Relaxed structures from a DFT study of SiBr2CH3 adsorbed on Si-terminated tetragonal MoSi2(112)

They can include metastable forms and reference structures, such as a clean host or a free molecule. Learned potentials proposed many of the starting structures, and made any amorphous part.

A slab (Br2CH3Mo24Si61), relaxed in rev-vdW-DF2 with the first 48 atoms held:
91
Lattice="12.8556 0 0 -3.222 9.6417 0 0 0 25" pbc="T T F"
Si 3.178 3.18 6
Si 9.606 3.18 6
Si -0.039 6.394 6
Si 6.389 6.394 6
Si 3.172 9.608 6
Si 9.6 9.608 6
Si 5.609 2.397 6.673
Si 12.036 2.397 6.673
Si 2.392 5.611 6.673
Si 8.82 5.611 6.673
Si -0.825 8.825 6.673
Si 5.603 8.825 6.673
Mo 1.581 1.583 7.321
Mo 8.009 1.583 7.321
Mo 4.793 4.797 7.321
Mo 11.22 4.797 7.321
Mo 1.576 8.011 7.321
Mo 8.004 8.011 7.321
Si 3.982 0.769 7.968
Si 10.41 0.769 7.968
Si 0.765 3.983 7.968
Si 7.193 3.983 7.968
Si 3.977 7.197 7.968
Si 10.404 7.197 7.968
Si 3.196 3.199 8.641
Si 9.624 3.199 8.641
Si -0.02 6.413 8.641
Si 6.407 6.413 8.641
Si 3.191 9.627 8.641
Si 9.619 9.627 8.641
Mo 5.597 2.385 9.289
Mo 12.024 2.385 9.289
Mo 2.38 5.599 9.289
Mo 8.808 5.599 9.289
Mo -0.836 8.813 9.289
Mo 5.591 8.813 9.289
Si 1.57 1.571 9.937
Si 7.997 1.571 9.937
Si 4.781 4.785 9.937
Si 11.209 4.785 9.937
Si 1.564 7.999 9.937
Si 7.992 7.999 9.937
Si 4 0.787 10.609
Si 10.428 0.787 10.609
Si 0.784 4.001 10.609
Si 7.212 4.001 10.609
Si 3.995 7.215 10.609
Si 10.423 7.215 10.609
Mo 3.199 3.187 11.256
Mo 9.617 3.189 11.264
Mo -0.031 6.41 11.261
Mo 6.401 6.404 11.261
Mo 3.182 9.617 11.263
Mo 9.613 9.619 11.264
Si 5.605 2.404 11.848
Si 2.398 5.617 11.844
Si 8.82 5.617 11.847
Si -0.828 8.833 11.847
Si 5.599 8.831 11.848
Si 12.04 2.4 11.856
Si 8.018 1.57 12.731
Si 4.801 4.783 12.732
Si 11.238 4.778 12.741
Si 1.583 7.995 12.724
Si 8.014 7.996 12.727
Si 1.583 1.584 12.75
Mo 0.808 4.015 13.134
Mo 4.019 0.804 13.169
Mo 10.444 0.801 13.164
Mo 7.238 4.02 13.17
Mo -2.41 7.238 13.176
Mo 4.016 7.233 13.174
Si 3.207 3.148 13.866
Si 9.664 3.136 13.861
Si -0.001 6.341 13.87
Si 6.428 6.359 13.859
Si 3.21 9.574 13.861
Si 9.619 9.596 13.855
Si 5.815 2.301 14.319
Si 2.549 5.523 14.308
Si 9.043 5.506 14.315
Si -0.612 8.72 14.316
Si 5.83 8.726 14.317
Si -0.607 2.305 14.425
Si -0.597 2.414 16.766
Br -1.316 4.476 17.346
H 11.6 0.137 17.445
H 10.193 1.24 17.42
Br 1.564 2.214 17.394
C 11.252 1.149 17.702
H 11.353 1.299 18.786

A slab (Br2CH3Mo24Si61), relaxed in rev-vdW-DF2 with the first 48 atoms held:
91
Lattice="12.8556 0 0 -3.222 9.6417 0 0 0 25" pbc="T T F"
Si 3.178 3.18 6
Si 9.606 3.18 6
Si -0.039 6.394 6
Si 6.389 6.394 6
Si 3.172 9.608 6
Si 9.6 9.608 6
Si 5.609 2.397 6.673
Si 12.036 2.397 6.673
Si 2.392 5.611 6.673
Si 8.82 5.611 6.673
Si -0.825 8.825 6.673
Si 5.603 8.825 6.673
Mo 1.581 1.583 7.321
Mo 8.009 1.583 7.321
Mo 4.793 4.797 7.321
Mo 11.22 4.797 7.321
Mo 1.576 8.011 7.321
Mo 8.004 8.011 7.321
Si 3.982 0.769 7.968
Si 10.41 0.769 7.968
Si 0.765 3.983 7.968
Si 7.193 3.983 7.968
Si 3.977 7.197 7.968
Si 10.404 7.197 7.968
Si 3.196 3.199 8.641
Si 9.624 3.199 8.641
Si -0.02 6.413 8.641
Si 6.407 6.413 8.641
Si 3.191 9.627 8.641
Si 9.619 9.627 8.641
Mo 5.597 2.385 9.289
Mo 12.024 2.385 9.289
Mo 2.38 5.599 9.289
Mo 8.808 5.599 9.289
Mo -0.836 8.813 9.289
Mo 5.591 8.813 9.289
Si 1.57 1.571 9.937
Si 7.997 1.571 9.937
Si 4.781 4.785 9.937
Si 11.209 4.785 9.937
Si 1.564 7.999 9.937
Si 7.992 7.999 9.937
Si 4 0.787 10.609
Si 10.428 0.787 10.609
Si 0.784 4.001 10.609
Si 7.212 4.001 10.609
Si 3.995 7.215 10.609
Si 10.423 7.215 10.609
Mo 3.19 3.191 11.264
Mo 9.615 3.189 11.263
Mo -0.027 6.403 11.264
Mo 6.41 6.401 11.256
Mo 3.18 9.624 11.261
Mo 9.613 9.618 11.261
Si 5.605 2.405 11.847
Si 12.033 2.403 11.848
Si 8.816 5.618 11.848
Si -0.824 8.831 11.847
Si 5.609 8.83 11.844
Si 2.396 5.614 11.856
Si 1.592 1.568 12.726
Si 8.016 1.567 12.724
Si 4.794 4.798 12.749
Si 11.229 4.784 12.731
Si 1.594 7.991 12.741
Si 8.013 7.997 12.732
Mo 4.019 7.229 13.134
Mo 4.023 0.81 13.176
Mo 10.45 0.805 13.174
Mo 0.801 4.015 13.164
Mo 7.23 4.018 13.169
Mo -2.407 7.233 13.17
Si 9.643 3.146 13.862
Si 3.196 3.166 13.854
Si 0.02 6.348 13.862
Si 6.418 6.361 13.866
Si 3.211 9.554 13.87
Si 9.64 9.572 13.859
Si -0.59 2.295 14.317
Si 5.826 2.289 14.315
Si 9.027 5.514 14.319
Si -0.596 8.716 14.315
Si 5.764 8.734 14.307
Si 2.612 5.513 14.426
Si 2.638 5.6 16.768
H 2.086 3.289 17.425
H 0.63 4.329 17.423
Br 4.809 5.482 17.381
Br 1.841 7.626 17.374
C 1.695 4.282 17.697
H 1.797 4.424 18.782

A slab (Br2CH3Mo24Si61), relaxed in rev-vdW-DF2 with the first 48 atoms held:
91
Lattice="12.8556 0 0 -3.222 9.6417 0 0 0 25" pbc="T T F"
Si 3.178 3.18 6
Si 9.606 3.18 6
Si -0.039 6.394 6
Si 6.389 6.394 6
Si 3.172 9.608 6
Si 9.6 9.608 6
Si 5.609 2.397 6.673
Si 12.036 2.397 6.673
Si 2.392 5.611 6.673
Si 8.82 5.611 6.673
Si -0.825 8.825 6.673
Si 5.603 8.825 6.673
Mo 1.581 1.583 7.321
Mo 8.009 1.583 7.321
Mo 4.793 4.797 7.321
Mo 11.22 4.797 7.321
Mo 1.576 8.011 7.321
Mo 8.004 8.011 7.321
Si 3.982 0.769 7.968
Si 10.41 0.769 7.968
Si 0.765 3.983 7.968
Si 7.193 3.983 7.968
Si 3.977 7.197 7.968
Si 10.404 7.197 7.968
Si 3.196 3.199 8.641
Si 9.624 3.199 8.641
Si -0.02 6.413 8.641
Si 6.407 6.413 8.641
Si 3.191 9.627 8.641
Si 9.619 9.627 8.641
Mo 5.597 2.385 9.289
Mo 12.024 2.385 9.289
Mo 2.38 5.599 9.289
Mo 8.808 5.599 9.289
Mo -0.836 8.813 9.289
Mo 5.591 8.813 9.289
Si 1.57 1.571 9.937
Si 7.997 1.571 9.937
Si 4.781 4.785 9.937
Si 11.209 4.785 9.937
Si 1.564 7.999 9.937
Si 7.992 7.999 9.937
Si 4 0.787 10.609
Si 10.428 0.787 10.609
Si 0.784 4.001 10.609
Si 7.212 4.001 10.609
Si 3.995 7.215 10.609
Si 10.423 7.215 10.609
Mo 3.191 3.19 11.263
Mo 9.615 3.189 11.263
Mo -0.027 6.405 11.266
Mo 6.41 6.401 11.256
Mo 3.18 9.624 11.26
Mo 9.613 9.617 11.262
Si 5.605 2.405 11.847
Si 12.032 2.404 11.847
Si 8.816 5.617 11.848
Si -0.823 8.83 11.848
Si 5.607 8.831 11.844
Si 2.396 5.614 11.859
Si 1.592 1.569 12.725
Si 8.017 1.568 12.727
Si 4.792 4.797 12.748
Si 11.229 4.785 12.733
Si 1.594 7.993 12.738
Si 8.013 7.997 12.728
Mo 4.018 7.229 13.137
Mo 4.023 0.809 13.176
Mo 10.45 0.806 13.174
Mo 0.801 4.015 13.158
Mo 7.229 4.018 13.168
Mo -2.408 7.233 13.17
Si 9.643 3.147 13.863
Si 3.192 3.16 13.857
Si 0.02 6.35 13.866
Si 6.417 6.357 13.866
Si 3.214 9.56 13.863
Si 9.639 9.573 13.861
Si -0.588 2.301 14.313
Si 5.818 2.296 14.317
Si 9.022 5.517 14.319
Si -0.619 8.73 14.319
Si 5.778 8.725 14.305
Si 2.617 5.496 14.431
Si 2.706 5.558 16.777
H 2.326 7.968 17.134
Br 4.903 5.554 17.314
H 0.821 7.032 17.381
Br 1.801 3.686 17.646
C 1.905 7.049 17.57
H 2.079 7.054 18.655

A slab (Br2CH3Mo24Si61), relaxed in rev-vdW-DF2 with the first 48 atoms held:
91
Lattice="12.8556 0 0 -3.222 9.6417 0 0 0 25" pbc="T T F"
Si 3.178 3.18 6
Si 9.606 3.18 6
Si -0.039 6.394 6
Si 6.389 6.394 6
Si 3.172 9.608 6
Si 9.6 9.608 6
Si 5.609 2.397 6.673
Si 12.036 2.397 6.673
Si 2.392 5.611 6.673
Si 8.82 5.611 6.673
Si -0.825 8.825 6.673
Si 5.603 8.825 6.673
Mo 1.581 1.583 7.321
Mo 8.009 1.583 7.321
Mo 4.793 4.797 7.321
Mo 11.22 4.797 7.321
Mo 1.576 8.011 7.321
Mo 8.004 8.011 7.321
Si 3.982 0.769 7.968
Si 10.41 0.769 7.968
Si 0.765 3.983 7.968
Si 7.193 3.983 7.968
Si 3.977 7.197 7.968
Si 10.404 7.197 7.968
Si 3.196 3.199 8.641
Si 9.624 3.199 8.641
Si -0.02 6.413 8.641
Si 6.407 6.413 8.641
Si 3.191 9.627 8.641
Si 9.619 9.627 8.641
Mo 5.597 2.385 9.289
Mo 12.024 2.385 9.289
Mo 2.38 5.599 9.289
Mo 8.808 5.599 9.289
Mo -0.836 8.813 9.289
Mo 5.591 8.813 9.289
Si 1.57 1.571 9.937
Si 7.997 1.571 9.937
Si 4.781 4.785 9.937
Si 11.209 4.785 9.937
Si 1.564 7.999 9.937
Si 7.992 7.999 9.937
Si 4 0.787 10.609
Si 10.428 0.787 10.609
Si 0.784 4.001 10.609
Si 7.212 4.001 10.609
Si 3.995 7.215 10.609
Si 10.423 7.215 10.609
Mo 3.199 3.187 11.256
Mo 9.618 3.191 11.266
Mo -0.031 6.41 11.26
Mo 6.401 6.404 11.262
Mo 3.182 9.617 11.263
Mo 9.613 9.618 11.263
Si 5.605 2.403 11.848
Si 2.396 5.617 11.844
Si 8.821 5.616 11.848
Si -0.828 8.833 11.847
Si 5.599 8.832 11.847
Si 12.041 2.4 11.859
Si 1.58 1.583 12.749
Si 8.018 1.571 12.733
Si 4.802 4.783 12.729
Si 11.239 4.779 12.738
Si 1.583 7.995 12.726
Si 8.014 7.997 12.725
Mo 0.807 4.015 13.137
Mo 4.018 0.804 13.167
Mo 10.445 0.801 13.158
Mo 7.236 4.019 13.17
Mo -2.41 7.237 13.176
Mo 4.017 7.234 13.174
Si 3.206 3.143 13.866
Si 9.665 3.136 13.866
Si 0.003 6.346 13.863
Si 6.427 6.36 13.86
Si 3.21 9.575 13.863
Si 9.615 9.589 13.857
Si 5.811 2.304 14.319
Si 2.567 5.511 14.306
Si 9.025 5.517 14.319
Si -0.616 8.725 14.317
Si 5.833 8.73 14.314
Si -0.597 2.284 14.432
Si -0.505 2.361 16.776
H -0.811 4.784 17.113
Br 1.693 2.3 17.31
H 10.511 3.897 17.366
C -1.261 3.882 17.556
Br 11.394 0.524 17.663
H -1.088 3.892 18.641

A slab (Br2CH3Mo24Si61), relaxed in rev-vdW-DF2 with the first 48 atoms held:
91
Lattice="12.8556 0 0 -3.222 9.6417 0 0 0 25" pbc="T T F"
Si 3.178 3.18 6
Si 9.606 3.18 6
Si -0.039 6.394 6
Si 6.389 6.394 6
Si 3.172 9.608 6
Si 9.6 9.608 6
Si 5.609 2.397 6.673
Si 12.036 2.397 6.673
Si 2.392 5.611 6.673
Si 8.82 5.611 6.673
Si -0.825 8.825 6.673
Si 5.603 8.825 6.673
Mo 1.581 1.583 7.321
Mo 8.009 1.583 7.321
Mo 4.793 4.797 7.321
Mo 11.22 4.797 7.321
Mo 1.576 8.011 7.321
Mo 8.004 8.011 7.321
Si 3.982 0.769 7.968
Si 10.41 0.769 7.968
Si 0.765 3.983 7.968
Si 7.193 3.983 7.968
Si 3.977 7.197 7.968
Si 10.404 7.197 7.968
Si 3.196 3.199 8.641
Si 9.624 3.199 8.641
Si -0.02 6.413 8.641
Si 6.407 6.413 8.641
Si 3.191 9.627 8.641
Si 9.619 9.627 8.641
Mo 5.597 2.385 9.289
Mo 12.024 2.385 9.289
Mo 2.38 5.599 9.289
Mo 8.808 5.599 9.289
Mo -0.836 8.813 9.289
Mo 5.591 8.813 9.289
Si 1.57 1.571 9.937
Si 7.997 1.571 9.937
Si 4.781 4.785 9.937
Si 11.209 4.785 9.937
Si 1.564 7.999 9.937
Si 7.992 7.999 9.937
Si 4 0.787 10.609
Si 10.428 0.787 10.609
Si 0.784 4.001 10.609
Si 7.212 4.001 10.609
Si 3.995 7.215 10.609
Si 10.423 7.215 10.609
Mo 3.192 3.197 11.259
Mo 9.614 3.192 11.262
Mo -0.03 6.404 11.26
Mo 6.395 6.407 11.263
Mo 3.185 9.603 11.254
Mo 9.619 9.615 11.257
Si 5.61 2.403 11.845
Si 12.043 2.407 11.838
Si 8.817 5.613 11.845
Si -0.828 8.838 11.847
Si 2.4 5.618 11.865
Si 5.588 8.817 11.943
Si 1.591 1.57 12.74
Si 8.025 1.552 12.738
Si 4.8 4.783 12.746
Si 11.226 4.773 12.721
Si 1.587 7.993 12.737
Si 8.032 8.022 12.669
Mo 10.473 0.814 13.144
Mo 0.799 4.022 13.147
Mo 4.023 0.81 13.162
Mo 7.24 4.02 13.173
Mo -2.416 7.236 13.173
Mo 3.998 7.218 13.259
Si 3.212 3.166 13.845
Si 0.002 6.347 13.85
Si 6.435 6.365 13.827
Si 9.642 3.114 13.871
Si 3.194 9.575 13.852
Si 9.642 9.572 13.863
Si -0.608 2.311 14.291
Si 5.844 2.285 14.315
Si 9.082 5.472 14.308
Si -0.572 8.706 14.313
Si 2.545 5.483 14.485
Si 6.083 8.732 14.536
Si 4.531 7.558 15.781
H 5.402 5.337 16.592
Br 2.11 5.239 16.735
C 5.332 6.352 17.009
Br 3.159 8.908 17.045
H 6.341 6.707 17.263
H 4.728 6.311 17.924
